Relaxed structures: amorphous SiO2/HfO2 with an oxide layer of 50% Ga and 50% La

Each slab has the added oxide between SiO2 below and HfO2 above. Learned potentials melted, quenched and relaxed it. DFT then relaxed only its middle, for up to 12 steps.

A slab (Ga4Hf24La4O108Si24), relaxed in r2SCAN:
164
Lattice="10.5 0 0 0 10.5 0 0 0 29" pbc="T T F"
O 8.751 1.072 5.18
O 0.899 1.515 5.297
O 9.747 3.645 5.388
O 7.981 8.925 5.458
O 6.188 0.344 5.658
O 3.649 1.097 5.712
O 9.071 6.394 5.664
Si 9.928 2.061 5.768
Si 7.746 10.481 5.897
O 7.373 4.471 6.037
Si 8.949 4.845 6.169
Si 2.13 1.106 6.295
Si 8.864 7.868 6.339
O 10.311 8.581 6.418
Si 5.07 1.144 6.51
O 5.533 2.681 6.676
O 1.906 10.106 6.872
Si 6.373 3.944 7.187
O 9.815 1.931 7.397
O 2.064 2.247 7.429
O 8.029 0.079 7.503
O 5.334 5.141 7.528
Si 0.784 9.171 7.555
O 9.45 4.824 7.726
O 8.181 7.773 7.824
O 4.922 0.519 8.01
O 1.421 7.861 8.241
Si 9.256 0.728 8.336
O 7.304 3.575 8.481
O 10.433 10.126 8.567
O 3.167 4.187 8.677
Si 4.35 5.271 8.796
Si 2.384 2.801 8.892
O 3.718 6.763 8.876
Si 8.483 4.573 9.033
Si 7.869 7.529 9.35
Si 4.495 0.781 9.539
Si 2.28 7.275 9.492
O 7.794 5.935 9.567
O 3.116 1.599 9.671
O 1.063 3.086 9.743
O 6.481 8.234 9.741
O 8.76 1.156 9.803
O 5.183 4.893 10.145
O 9.103 8.188 10.154
O 4.372 9.795 10.17
O 9.266 4.021 10.327
O 1.772 5.917 10.279
O 5.534 1.673 10.378
O 2.165 8.372 10.702
Si 5.673 9.109 10.836
Si 0.096 3.38 10.978
Si 8.941 1.068 11.417
O 6.55 10.262 11.499
Si 5.12 4.536 11.718
Si 9.161 8.496 11.738
O 10.212 2.033 11.783
Si 2.086 5.367 11.784
Si 6.074 1.409 11.918
O 5.244 8.064 12.004
O 9.245 10.09 11.968
O 0.849 4.349 12.071
O 3.49 4.589 12.076
O 7.698 1.792 12.185
Si 1.63 8.18 12.237
O 5.645 3.153 12.322
O 7.904 7.644 12.319
O 0.036 7.893 12.313
O 5.963 5.668 12.536
O 2.207 6.693 12.73
Si 6.408 7.218 12.785
O 5.292 0.978 13.306
O 2.17 9.237 13.286
O 6.295 7.528 14.338
Ga 5.634 10.11 14.544
La 7.329 2.572 14.697
O 8.151 4.758 14.851
O 0.011 9.876 14.941
O 7.349 10.411 14.899
La 3.404 3.029 14.956
O 2.192 4.995 15.004
La 3.615 6.948 14.997
O 4.127 9.389 15.136
Hf 1.898 9.883 15.204
Ga 7.235 6.221 15.525
La 10.418 5.331 15.637
O 2.087 1.374 15.77
O 5.36 2.2 15.845
Ga 8.982 10.29 15.801
O 9.014 1.714 15.914
O 8.772 7.129 16.028
O 5.458 6.041 16.128
O 1.965 8.094 16.211
O 3.493 3.394 17.427
O 0.061 3.688 17.417
O 9.226 9.474 17.486
O 7.204 3.308 17.587
O 3.414 6.143 17.692
O 7.139 0.851 17.775
O 0.201 1.028 17.848
O 7.303 5.948 17.814
O 0.205 6.424 17.807
O 3.639 0.881 17.851
Hf 1.921 2.049 17.935
Hf 5.439 2.045 17.86
Hf 8.922 2.146 17.916
Hf 5.4 6.984 17.959
Ga 1.948 7.286 18.032
Hf 8.758 7.443 18.079
O 6.859 8.386 18.199
O 4.252 8.537 18.327
O 1.682 8.873 18.927
Hf 3.527 4.641 19.154
Hf 7.2 4.55 19.243
Hf 0.144 4.804 19.224
Hf 0.021 10.018 19.219
Hf 7.322 10.015 19.247
O 5.319 3.481 19.318
Hf 3.526 10.026 19.286
O 1.827 3.508 19.385
O 8.973 3.533 19.457
O 5.424 0.505 19.673
O 1.86 0.8 19.716
O 8.885 0.862 19.686
O 1.896 6.045 19.719
O 5.351 5.983 19.671
O 8.92 6.031 19.711
O 9.003 8.724 19.728
O 0.144 4.86 21.371
O 3.636 4.852 21.368
O 7.137 4.854 21.366
O 0.136 10.109 21.366
O 3.637 10.104 21.363
O 7.141 10.103 21.364
O 0.139 2.137 21.557
O 3.639 2.13 21.56
O 7.14 2.13 21.559
O 0.141 7.385 21.559
O 3.639 7.379 21.562
O 7.14 7.38 21.56
Hf 1.887 1.019 21.846
Hf 5.388 1.017 21.847
Hf 8.891 1.017 21.849
Hf 8.891 6.268 21.85
Hf 1.889 6.267 21.854
Hf 5.389 6.266 21.851
Hf 7.14 3.601 22.949
Hf 0.14 8.855 22.95
Hf 3.64 8.853 22.948
Hf 7.141 8.852 22.949
Hf 0.14 3.603 22.951
Hf 3.638 3.601 22.951
O 1.889 4.896 23.33
O 5.387 4.894 23.324
O 8.886 4.895 23.321
O 1.887 10.147 23.318
O 5.389 10.145 23.32
O 8.887 10.146 23.324
O 1.887 2.453 23.375
O 5.389 2.453 23.374
O 8.891 2.454 23.377
O 1.889 7.707 23.378
O 5.39 7.704 23.374
O 8.891 7.704 23.377

A slab (Ga4Hf24La4O108Si24), relaxed in r2SCAN:
164
Lattice="10.5 0 0 0 10.5 0 0 0 30" pbc="T T F"
O 8.5 3.417 5.324
O 6.526 1.433 5.842
Si 7.221 2.867 6.243
O 3.839 0.305 6.412
O 5.876 3.805 6.456
Si 9.366 3.855 6.713
Si 5.399 0.698 6.808
O 0.466 3.497 6.933
O 9.153 5.465 6.865
O 6.089 9.77 7.076
O 1.533 9.385 7.263
Si 2.679 0.043 7.559
O 8.234 2.994 7.595
O 3.312 3.668 7.556
O 7.688 7.738 7.654
O 1.906 1.447 7.791
Si 4.943 3.433 7.767
Si 1.785 3.06 7.858
O 5.182 1.82 7.999
Si 8.811 6.591 7.986
O 10.291 7.312 8.179
Si 6.584 8.789 8.243
Si 1.046 8.331 8.442
O 5.672 4.279 8.947
O 2.461 7.602 8.885
O 5.242 8.067 8.866
O 3.459 9.999 8.905
O 8.081 5.749 9.184
O 7.314 9.8 9.292
O 1.367 3.552 9.355
Si 3.756 8.474 9.437
O 0.505 9.265 9.656
Si 6.927 4.748 9.909
O 7.437 3.478 10.864
Si 1.774 3.878 10.865
Si 7.368 9.615 10.886
O 6.211 5.666 11.024
O 3.949 8.825 11.035
O 3.349 3.552 11.133
O 1.407 5.441 11.13
Si 10.387 9.108 11.138
O 6.891 8.116 11.204
O 10.219 7.502 11.32
O 8.926 9.833 11.272
O 6.156 10.488 11.522
O 3.779 0.978 11.629
O 0.909 2.981 11.903
Si 4.597 10.104 11.889
Si 0.301 6.194 12.041
Si 6.257 6.894 12.034
Si 3.922 2.481 12.233
O 0.987 9.659 12.204
O 9.53 5.233 12.333
Si 7.086 3.018 12.422
O 5.478 2.762 12.569
O 4.95 6.979 12.888
O 7.992 1.787 13.035
O 7.515 6.793 13.151
O 4.459 9.683 13.444
Si 1.255 2.611 13.451
O 2.903 2.599 13.522
O 7.418 4.238 13.459
Si 8.44 5.455 13.509
O 0.985 6.582 13.462
O 0.644 1.17 13.812
O 9.642 9.25 13.823
Si 0.564 10.032 13.766
La 3.161 7.567 14.101
O 7.164 10.156 14.335
O 0.513 3.667 14.462
Si 7.954 1.089 14.554
Hf 8.153 8.226 14.628
O 9.082 6.057 14.85
O 1.619 9.513 14.87
Ga 0.887 5.44 14.953
Ga 5.388 9.764 15.062
O 2.765 5.375 15.16
O 9.228 0.722 15.534
O 7.201 2.17 15.478
O 6.399 8.273 15.708
O 3.972 8.639 16.013
O 4.823 0.705 16.06
O 9.152 8.306 16.283
O 2.033 2.632 16.728
O 0.641 5.79 16.736
La 2.666 0.052 16.834
La 10.206 2.673 16.777
O 4.854 3.455 16.811
Hf 3.164 4.322 16.847
Hf 6.056 1.953 17.081
O 6.569 6.056 17.153
Ga 9.194 9.972 17.222
Ga 9.829 6.909 17.342
Hf 5.309 7.739 17.398
O 3.868 6.318 17.641
O 7.483 0.059 17.758
O 0.033 0.546 17.903
O 7.346 3.405 18.068
Si 7.32 5.059 18.131
O 8.935 5.465 18.221
O 9.934 8.367 18.508
O 4.625 9.636 18.467
O 2.861 4.347 18.929
O 10.222 3.137 19.005
O 6.631 8.108 19.047
O 2.513 8.275 18.953
O 5.624 1.599 19.123
Hf 2.96 6.412 19.447
O 6.637 5.138 19.632
Hf 6.599 10.219 19.576
O 2.649 1.084 19.709
Hf 10.023 4.781 20.115
O 0.868 6.352 20.056
Hf 3.249 9.683 20.11
La 10.12 1.18 20.334
O 7.802 1.258 20.332
Hf 6.704 2.987 20.263
Hf 3.025 2.943 20.354
Hf 10.097 8.015 20.429
O 4.598 6.724 20.463
Hf 6.642 6.933 20.62
O 8.716 6.5 20.651
O 8.422 9.258 20.827
O 4.837 3.588 20.923
O 1.172 9.433 20.914
O 1.298 3.777 20.971
O 8.464 3.823 20.971
O 5.057 9.606 20.968
O 3.115 7.89 22.548
O 3.113 2.639 22.557
O 6.61 2.642 22.559
O 10.116 2.646 22.555
O 6.615 7.894 22.552
O 10.114 7.896 22.556
O 3.114 5.164 22.744
O 6.616 5.169 22.747
O 6.617 10.421 22.745
O 10.116 10.422 22.742
O 10.113 5.173 22.753
O 3.116 10.417 22.75
Hf 4.864 4.05 23.038
Hf 1.361 4.054 23.039
Hf 8.365 4.056 23.04
Hf 1.365 9.304 23.034
Hf 4.866 9.304 23.034
Hf 8.366 9.305 23.035
Hf 3.115 1.387 24.141
Hf 6.616 1.387 24.14
Hf 10.116 1.389 24.137
Hf 3.116 6.638 24.132
Hf 6.616 6.64 24.135
Hf 10.115 6.643 24.141
O 1.361 2.681 24.513
O 4.861 2.683 24.517
O 8.367 2.681 24.51
O 1.367 7.933 24.507
O 4.864 7.932 24.506
O 8.364 7.935 24.508
O 1.364 0.239 24.563
O 4.868 0.241 24.562
O 8.366 0.239 24.563
O 1.367 5.492 24.564
O 4.865 5.491 24.558
O 8.363 5.493 24.569

A slab (Ga4Hf24La4O108Si24), relaxed in r2SCAN:
164
Lattice="10.5 0 0 0 10.5 0 0 0 29" pbc="T T F"
O 1.021 2.878 5.301
O 8.848 3.365 5.281
O 9.662 0.844 5.431
O 8.934 8.699 5.428
O 3.728 3.622 5.466
O 1.872 5.429 5.488
O 8.555 5.945 5.511
O 5.6 1.878 5.769
Si 10.038 2.383 5.821
O 6.349 4.383 5.763
Si 2.183 3.877 5.896
Si 7.954 4.515 6.027
O 3.03 7.819 6.115
Si 5.149 3.364 6.215
Si 9.135 7.288 6.23
Si 8.817 10.15 6.163
O 4.617 9.996 6.284
O 7.244 10.468 6.28
Si 1.817 6.752 6.443
O 0.26 7.228 6.407
Si 5.798 0.552 6.66
Si 4.233 8.568 6.95
O 5.679 7.827 7.145
O 10.024 2.492 7.449
O 2.139 3.711 7.517
O 8.171 4.303 7.643
O 8.223 7.359 7.589
O 9.385 9.998 7.664
O 4.959 3.397 7.842
O 2.187 6.271 7.954
O 5.723 0.973 8.242
Si 6.803 7.678 8.314
Si 9.48 3.697 8.391
O 0.044 4.913 8.493
Si 1.66 4.864 8.55
O 3.749 8.803 8.464
O 1.15 9.013 8.462
Si 10.202 9.527 8.946
Si 5.22 2.31 8.981
O 6.543 6.348 9.29
Si 2.451 8.932 9.432
O 6.762 8.922 9.352
O 3.866 2.206 9.804
O 9.098 3.069 9.781
O 10.437 0.318 9.905
O 9.533 8.381 9.858
O 6.444 2.428 10.04
O 2.334 4.502 9.951
O 2.477 10.292 10.329
O 2.212 7.733 10.542
Si 2.839 3.122 10.68
Si 7.763 3.099 10.654
O 1.494 2.237 10.812
Si 1.185 0.658 10.895
Si 6.775 6.057 10.873
O 7.415 4.562 11.12
Si 9.072 8.157 11.384
La 6.31 10.121 11.354
O 8.008 6.967 11.469
O 8.256 2.09 11.838
O 5.476 6.118 11.793
O 3.536 3.522 12.032
Si 1.607 7.495 12.021
O 10.492 7.777 12.195
O 8.502 9.415 12.22
O 0.815 0.285 12.399
O 1.831 5.951 12.503
O 4.848 9.059 12.707
O 5.832 1.299 12.958
O 2.28 8.467 13.14
Si 8.622 2.625 13.294
O 9.519 4.027 13.269
La 4.311 5.052 13.371
Ga 0.721 4.934 13.504
Si 3.791 8.683 13.807
O 7.296 3.253 14.02
La 10.311 9.793 14.023
O 9.095 1.431 14.284
Si 5.992 2.169 14.252
O 1.689 3.749 14.424
O 4.099 7.245 14.589
O 4.842 3.154 14.821
Ga 8.803 4.826 14.869
O 10.387 5.935 14.882
O 3.628 9.649 15.145
O 7.361 5.762 15.313
O 1.223 1.02 15.501
O 6.449 1.338 15.61
O 1.106 8.631 15.917
Ga 8.252 1.308 16.003
Hf 1.135 2.902 16.073
O 9.575 3.557 16.057
Ga 3.892 7.575 16.398
O 9.096 10.267 16.433
Hf 2.261 10.174 16.532
Hf 0.549 6.801 16.625
O 9.162 7.588 16.615
O 2.766 3.68 16.916
O 2.561 6.416 16.866
Hf 7.422 6.797 16.995
O 5.577 7.619 17.105
La 4.834 2.631 17.189
O 8.049 2.158 17.632
O 3.04 1.195 17.674
O 3.434 8.786 17.85
O 0.595 5.042 17.881
Hf 9.438 9.276 18.098
O 0.418 2.378 18.17
Hf 9.416 3.746 18.163
O 7.785 5.215 18.191
O 4.647 4.946 18.308
O 0.95 10.169 18.341
O 7.597 8.389 18.423
Hf 2.636 4.986 18.463
O 0.341 7.736 18.541
O 5.983 0.01 18.998
Hf 5.657 8.553 18.994
Hf 1.881 1.445 19.281
O 5.903 2.884 19.291
Hf 7.297 1.424 19.393
Hf 2.006 8.514 19.363
Hf 6.194 4.886 19.596
O 8.748 10.447 19.641
O 2.778 3.249 19.672
O 2.917 6.735 19.716
O 8.467 3.249 19.84
O 6.153 6.824 19.866
O 2.924 10.254 19.9
O 4.835 1.505 21.382
O 10.083 1.502 21.363
O 4.833 5.004 21.382
O 10.083 4.997 21.367
O 4.836 8.499 21.381
O 10.083 8.503 21.365
O 2.307 1.501 21.57
O 7.554 1.498 21.566
O 2.309 4.998 21.572
O 7.554 5 21.56
O 2.31 8.503 21.571
O 7.555 8.498 21.557
Hf 8.672 3.25 21.845
Hf 8.674 6.749 21.844
Hf 8.672 10.249 21.843
Hf 3.425 3.249 21.868
Hf 3.426 6.751 21.865
Hf 3.424 10.252 21.864
Hf 0.831 1.499 22.953
Hf 6.09 1.498 22.964
Hf 0.835 4.997 22.954
Hf 6.091 4.999 22.961
Hf 0.835 8.5 22.952
Hf 6.092 8.496 22.959
O 10.04 3.249 23.32
O 4.796 3.253 23.341
O 4.795 6.751 23.341
O 10.042 6.75 23.319
O 4.795 10.252 23.336
O 10.039 10.255 23.318
O 1.983 3.247 23.389
O 7.239 3.25 23.377
O 1.981 6.749 23.381
O 7.239 6.749 23.375
O 1.98 10.25 23.385
O 7.238 10.243 23.378

A slab (Ga4Hf24La4O108Si24), relaxed in r2SCAN:
164
Lattice="10.5 0 0 0 10.5 0 0 0 29" pbc="T T F"
O 0.058 4.29 5.12
O 0.013 8.662 5.112
O 9.067 2.102 5.229
O 8.322 10.027 5.191
O 1.52 6.485 5.363
O 8.272 7.332 5.386
O 6.614 1.457 5.51
O 2.605 4.09 5.485
O 2.578 8.879 5.452
O 8.034 4.657 5.582
Si 9.26 3.594 5.789
Si 1.286 8.006 5.84
Si 9.034 8.709 5.762
Si 8.101 0.973 5.865
Si 1.323 4.971 5.86
O 4.821 10.1 5.875
O 4.25 2.17 5.969
O 4.728 7.453 6.006
O 4.949 4.838 6.308
Si 3.943 8.838 6.302
Si 5.319 1.043 6.365
Si 3.852 3.66 6.398
Si 8.076 6.075 6.389
Si 5.199 6.271 7.012
O 6.773 6.34 7.273
O 9.481 3.463 7.406
O 9.126 8.83 7.386
O 8.233 0.871 7.488
O 1.112 4.947 7.488
O 9.29 6.03 7.471
O 1.049 8.034 7.453
O 3.565 8.89 7.881
O 5.707 0.946 7.956
O 3.523 3.583 7.958
Si 10.117 4.784 8.11
Si 10.39 8.672 8.389
O 4.507 6.543 8.46
Si 7.152 0.854 8.707
O 1.491 1.993 8.735
O 0.215 10.191 8.823
Si 3.919 7.895 9.13
Si 2.677 3.038 9.218
Si 0.456 1.086 9.589
O 7.237 2.127 9.675
O 10.082 5.053 9.678
O 10.15 7.744 9.712
O 7.096 10.031 9.659
O 9.749 2.131 9.768
O 2.27 4.413 9.993
O 2.741 7.216 10.009
O 4.851 8.733 10.15
O 3.524 2.151 10.293
Si 10.181 6.393 10.612
Si 8.463 2.371 10.717
Si 2.491 5.805 10.801
Si 5.991 9.677 10.821
O 0.977 0.677 11.046
O 8.16 3.889 11.195
O 5.364 0.634 11.374
O 1.046 6.173 11.475
Si 4.121 1.647 11.692
O 8.948 6.328 11.679
O 3.745 5.532 11.826
O 8.588 1.389 11.952
O 6.605 9.051 12.151
Si 8.423 4.934 12.375
O 4.7 2.97 12.517
O 3.165 0.875 12.769
Hf 1.178 0.449 12.933
Si 3.846 4.343 12.956
O 2.334 3.851 13.178
O 9.513 4.318 13.426
O 7.172 5.209 13.357
La 7.062 0.888 13.518
O 0.123 9.487 13.722
O 0.672 1.917 13.99
La 6.838 7.58 13.985
Hf 0.738 3.845 14.394
O 4.374 4.885 14.383
O 8.127 9.447 14.629
O 5.357 0.287 14.963
O 7.242 2.651 14.995
O 1.182 5.882 15.07
O 8.613 6.441 15.144
Si 9.688 9.581 15.053
Hf 8.107 4.352 15.242
La 3.659 1.7 15.362
O 3.492 7.493 15.616
Hf 3.111 5.61 15.849
O 9.792 0.411 15.944
Ga 10.221 6.671 15.918
O 9.92 3.915 16.015
O 2.113 10.486 15.998
O 2.114 3.619 16.053
O 6.232 7.965 16.192
O 10.295 8.505 16.167
Ga 3.062 8.979 16.487
La 6.563 0.158 17.012
O 5.036 2.106 17.099
O 7.221 4.938 17.052
O 4.664 5.154 17.387
O 4.351 9.74 17.533
Hf 0.554 10.356 17.472
Hf 6.17 6.7 17.566
Hf 0.761 3.909 17.7
O 2.208 5.729 17.705
O 10.254 5.99 17.724
O 0.481 1.898 17.806
O 1.848 8.674 17.948
O 7.573 2.083 18.074
Hf 6.073 3.446 18.07
O 8.927 10.149 18.343
Ga 1.125 7.119 18.606
O 7.748 7.324 18.645
O 9.582 3.743 18.893
O 4.766 7.235 18.976
Hf 9.253 1.689 19.116
Hf 3.559 5.305 19.281
Hf 8.803 5.594 19.365
Hf 4.362 9.189 19.42
Ga 8.788 8.711 19.47
O 5.909 10.43 19.491
O 0.601 0.08 19.57
O 4.746 3.686 19.59
O 1.852 4.022 19.573
O 7.126 4.388 19.779
O 10.137 7.47 19.793
O 2.189 6.736 20.114
O 7.974 1.429 20.716
O 10.417 2.06 20.922
O 3.025 9.749 20.854
O 10.121 5.224 21.014
O 7.916 6.321 21.1
O 4.499 5.535 21.216
O 8.088 9.152 21.156
O 5.403 8.909 21.297
Hf 1.292 0.358 21.497
Hf 1.006 3.704 21.462
Hf 5.99 4.016 21.483
Hf 6.433 0.255 21.565
O 5.296 2.095 21.638
Hf 0.898 6.965 21.719
O 0.44 8.934 21.834
O 2.319 2.254 21.989
Hf 6.57 7.438 22.245
Hf 8.99 1.94 22.407
O 7.624 3.435 22.529
O 1.934 5.16 22.468
Hf 8.779 5.248 22.625
Hf 3.778 9.075 22.7
O 6.501 5.511 22.931
O 2.482 7.488 22.926
Hf 9.163 9.218 22.866
O 10.311 0.49 23.018
Hf 3.788 5.748 23.031
O 7.812 0.396 23.073
Hf 3.905 1.845 23.07
O 10.086 3.628 23.05
O 9.862 6.908 23.111
O 2.583 0.137 23.23
O 5.096 0.155 23.191
O 4.236 3.795 23.545
O 4.867 7.461 23.464
O 7.629 8.196 23.638

A slab (Ga4Hf24La4O108Si24), relaxed in r2SCAN:
164
Lattice="10.5 0 0 0 10.5 0 0 0 29" pbc="T T F"
O 4.976 3.59 5.228
O 7.311 4.863 5.279
O 5.118 6.359 5.288
O 6.064 8.851 5.34
O 5.819 0.955 5.429
O 8.697 2.614 5.534
O 8.28 0.032 5.56
O 0.345 1.408 5.606
O 3.318 1.573 5.706
Si 5.746 4.946 5.744
O 3.46 8.271 5.943
Si 4.845 2.131 5.98
O 9.864 5.05 6.037
Si 5.002 7.804 6.017
Si 6.719 10.214 5.965
Si 9.296 1.217 6.11
Si 8.514 4.124 6.091
Si 1.825 1.175 6.284
O 1.703 10.051 6.289
O 1.164 7.209 6.495
Si 2.095 8.552 6.769
Si 0.31 5.913 7.069
O 5.679 4.941 7.377
O 5.481 2.404 7.49
O 1.847 2.175 7.572
O 7.958 3.794 7.588
O 5.318 7.782 7.617
O 6.62 9.999 7.602
O 9.252 0.925 7.739
O 1.253 4.799 7.801
Si 6.4 3.652 8.061
O 9.771 6.56 8.094
O 2.117 8.838 8.368
Si 1.799 3.466 8.55
Si 5.643 9.071 8.551
Si 8.373 10.428 8.676
O 8.858 8.914 8.768
O 4.357 10.012 8.869
O 0.372 3.064 9.389
Si 9.515 7.535 9.361
Si 3.012 9.407 9.579
O 6.38 3.699 9.653
O 2.889 3.819 9.656
O 7.711 0.551 9.928
O 6.273 8.402 9.876
O 8.336 6.885 10.181
O 2.298 0.09 10.327
O 0.226 7.854 10.367
O 3.531 8.161 10.449
Si 10.11 3.442 10.795
O 8.71 4.265 10.77
Si 6.987 7.335 10.933
Si 7.06 4.264 11.046
Si 2.54 4.299 11.228
O 6.447 5.813 11.255
O 2.84 5.849 11.39
O 9.82 2.087 11.632
O 0.926 4.106 11.559
Si 3.165 7.38 11.821
La 1.519 1.226 11.992
Si 0.293 8.322 11.973
O 3.331 3.255 12.14
O 10.333 9.879 12.085
La 8.148 0.512 12.223
O 7.287 8.267 12.231
O 6.638 3.288 12.255
O 1.853 8.155 12.401
O 4.352 7.38 12.864
O 9.932 7.359 12.919
O 6.276 0.542 13.592
La 4.889 2.513 13.742
Ga 8.348 7.74 13.676
O 2.752 1.296 13.942
O 7.522 6.196 14.356
O 8.559 9.469 14.586
La 4.94 6.645 14.858
O 10.324 2.162 15.124
Ga 6.765 10.12 15.108
Ga 1.442 1.278 15.181
O 1.015 10 15.434
O 4.163 4.271 15.487
O 8.945 4.363 15.814
Si 8.309 5.852 15.756
O 6.354 8.447 15.771
O 9.29 7.129 15.902
O 3.722 8.097 15.916
O 1.03 4.329 16.049
Si 10.2 3.399 16.183
O 6.448 0.983 16.273
Hf 9.821 9.026 16.268
Ga 2.421 9.153 16.382
O 2.189 1.961 16.705
Hf 2.745 3.944 16.862
O 1.096 7.93 16.886
O 7.183 5.882 16.951
O 8.203 9.336 17.465
O 10.1 2.753 17.736
Hf 6.439 8.194 17.765
O 2.598 5.784 17.95
O 2.644 10.195 17.905
O 10.413 10.195 17.996
O 4.831 2.986 18.053
O 7.419 3.026 18.137
Si 1.402 6.935 18.12
Hf 6.255 1.315 18.164
O 5.215 6.524 18.218
O 5.396 9.819 18.27
Hf 1.194 1.254 18.449
Hf 6.233 4.659 18.36
O 10.478 6.274 18.372
O 2.124 3.287 18.799
O 2.253 7.784 19.287
O 7.781 0.908 19.429
O 7.703 7.911 19.366
Hf 9.005 9.759 19.426
Hf 8.967 2.919 19.543
Hf 3.806 6.509 19.644
Hf 3.755 9.903 19.567
O 7.578 4.956 19.706
Hf 3.692 2.741 19.773
Hf 9.08 6.397 19.753
O 2.488 1.03 19.974
O 4.988 1.118 20.026
O 10.243 1.304 20.047
O 4.72 4.631 20.058
O 10.044 4.515 20.213
O 4.741 8.173 20.194
O 10.098 8.191 20.215
O 3.71 2.888 21.797
O 8.961 2.884 21.797
O 3.712 6.381 21.792
O 8.96 6.386 21.792
O 3.71 9.898 21.789
O 8.958 9.896 21.788
O 0.985 2.886 21.996
O 6.236 2.883 21.986
O 0.982 6.383 21.989
O 6.234 6.379 21.993
O 0.983 9.888 21.986
O 6.232 9.883 21.989
Hf 5.117 1.133 22.278
Hf 10.367 1.136 22.281
Hf 5.117 4.63 22.283
Hf 10.369 4.633 22.284
Hf 5.123 8.132 22.279
Hf 10.37 8.136 22.276
Hf 2.454 2.885 23.383
Hf 7.7 2.881 23.379
Hf 2.455 6.383 23.375
Hf 7.705 6.38 23.378
Hf 2.454 9.888 23.373
Hf 7.705 9.885 23.375
O 3.747 8.137 23.745
O 8.997 8.137 23.745
O 1.301 1.133 23.807
O 3.743 1.136 23.752
O 6.55 1.133 23.804
O 8.992 1.133 23.753
O 1.304 4.637 23.81
O 3.745 4.635 23.756
O 6.553 4.629 23.808
O 8.992 4.635 23.752
O 1.308 8.136 23.798
O 6.558 8.131 23.804

A slab (Ga4Hf24La4O108Si24), relaxed in r2SCAN:
164
Lattice="10.5 0 0 0 10.5 0 0 0 30" pbc="T T F"
O 4.485 0.013 5.245
O 4.401 7.62 5.308
O 4.502 2.638 5.792
Si 3.951 9.093 5.844
O 2.312 8.982 5.885
O 3.802 5.15 5.987
Si 5.057 1.201 6.242
O 6.688 1.162 6.407
O 2.048 3.235 6.619
Si 3.596 3.694 6.636
Si 4.222 6.594 6.588
O 0.42 6.954 7.022
Si 1.615 8.083 7.094
O 10.227 4.294 7.245
O 8.996 0.065 7.294
O 5.656 6.439 7.331
O 4.698 9.013 7.308
O 8.428 6.353 7.52
O 2.917 7.122 7.503
Si 7.608 0.792 7.723
Si 0.862 3.185 7.72
O 4.47 0.941 7.759
Si 9.959 5.845 7.761
O 0.477 1.61 7.903
O 0.916 9.347 7.895
Si 10.395 0.1 8.156
O 4.059 3.789 8.183
Si 6.963 6.134 8.223
O 6.933 4.547 8.514
Si 5.059 10.08 8.456
O 8.03 2.126 8.595
O 6.671 10.283 8.622
O 1.39 3.783 9.146
O 10.327 5.848 9.335
Si 7.119 3.212 9.383
O 7.04 7.015 9.589
O 5.714 2.509 9.699
Si 4.272 3.259 9.706
O 4.219 9.572 9.748
O 10.383 0.156 9.8
Si 0.648 4.767 10.216
O 3.226 2.276 10.393
O 9.116 8.527 10.374
O 4.468 4.678 10.53
O 7.733 3.676 10.774
Si 8.006 7.453 10.839
O 4.756 7.315 11.037
Si 9.497 9.981 11.024
O 1.637 5.56 11.211
O 10.168 3.976 11.253
Si 4.345 8.896 11.265
O 8.293 0.429 11.41
O 8.7 6.116 11.44
La 2.184 0.674 11.504
Si 4.695 5.808 11.607
Si 8.709 4.528 11.704
O 2.856 8.761 11.979
O 7.218 8.166 12.051
O 4.993 10.121 12.055
O 0.095 9.874 12.235
O 6.059 5.556 12.519
O 5.961 2.798 12.836
Si 1.959 5.199 12.768
O 3.546 5.73 12.791
O 1.753 3.633 12.984
La 6.804 0.633 13.058
O 8.172 4.307 13.225
Si 6.525 4.13 13.435
Ga 6.545 7.285 13.47
O 1.489 1.139 13.687
Hf 3.046 7.715 13.81
O 4.929 7.944 13.803
O 1.44 6.235 13.905
Si 1.486 2.669 14.327
Hf 0.159 9.932 14.331
O 8.566 9.962 14.44
O 1.873 8.902 14.818
O 0.049 2.995 14.934
O 6.078 4.546 14.914
O 7.44 7.203 15.011
O 10.093 8.052 15.112
O 7.944 2.071 15.154
O 2.69 3.054 15.288
O 5.223 1.567 15.524
Ga 8.399 8.618 15.689
O 3.191 6.821 15.868
O 0.138 0.396 16.098
Si 6.702 1.855 16.139
Ga 9.579 2.033 16.172
Hf 1.031 7.138 16.154
O 4.694 8.855 16.425
La 7.754 5.375 16.462
La 4.184 3.98 16.56
O 6.829 0.406 16.886
Si 4.311 7.391 16.953
Hf 4.577 0.26 17.132
O 6.654 3.092 17.216
O 10.038 6.228 17.168
O 9.27 3.615 17.259
O 5.407 6.239 17.332
O 0.761 8.502 17.59
O 8.324 8.491 17.557
O 2 5.398 17.769
O 9.072 1.133 17.919
O 4.126 2.142 17.913
O 1.168 2.192 17.869
O 2.7 0.012 17.984
Hf 0.664 0.129 18.127
Hf 0.462 4.057 18.32
O 3.595 7.633 18.461
Hf 7.724 10.309 18.648
O 5.613 9.968 18.703
O 7.678 5.286 18.821
Hf 9.861 7.555 18.837
Hf 7.875 3.071 18.951
Ga 2.727 1.829 19.095
Hf 2.347 6.368 19.608
O 9.617 9.629 19.555
O 0.225 5.686 19.665
O 7.175 1.373 19.784
O 9.672 3.107 19.801
O 3.982 5.103 19.876
Hf 6.001 5.582 19.912
Hf 4.697 8.692 19.914
O 1.699 3.499 19.962
O 1.069 7.947 20.143
O 1.299 0.8 20.164
O 6.353 3.658 20.216
O 6.421 7.809 20.404
O 3.914 2.164 20.574
O 9.133 7.372 20.825
O 3.83 10.101 20.799
O 3.591 7.375 21.094
Hf 0.287 2.26 21.294
Hf 5.764 2.011 21.494
Hf 3.091 3.868 21.48
Hf 10.33 9.154 21.629
Hf 10.382 5.806 21.733
O 6.471 0.158 21.836
O 6.449 5.813 21.826
O 1.926 5.529 21.98
Hf 2.829 0.437 22.215
O 10.019 3.862 22.262
Hf 7.692 7.481 22.297
O 9.978 0.694 22.358
O 2.077 2.366 22.388
O 4.711 3.989 22.49
O 1.544 9.492 22.519
O 7.499 2.569 22.553
O 0.457 7.403 22.767
Hf 2.549 7.561 22.771
O 8.634 9.16 22.914
O 4.545 1.18 23.039
O 8.755 5.902 23.003
Hf 8.267 0.818 23.474
Hf 5.353 5.703 23.513
O 3.665 9.294 23.471
Hf 5.585 9.745 23.453
O 6.151 7.773 23.623
Hf 8.391 3.945 23.688
O 3.599 6.434 24.015
O 6.737 4.704 24.487
O 6.825 0.126 24.643
O 8.99 2.29 24.592
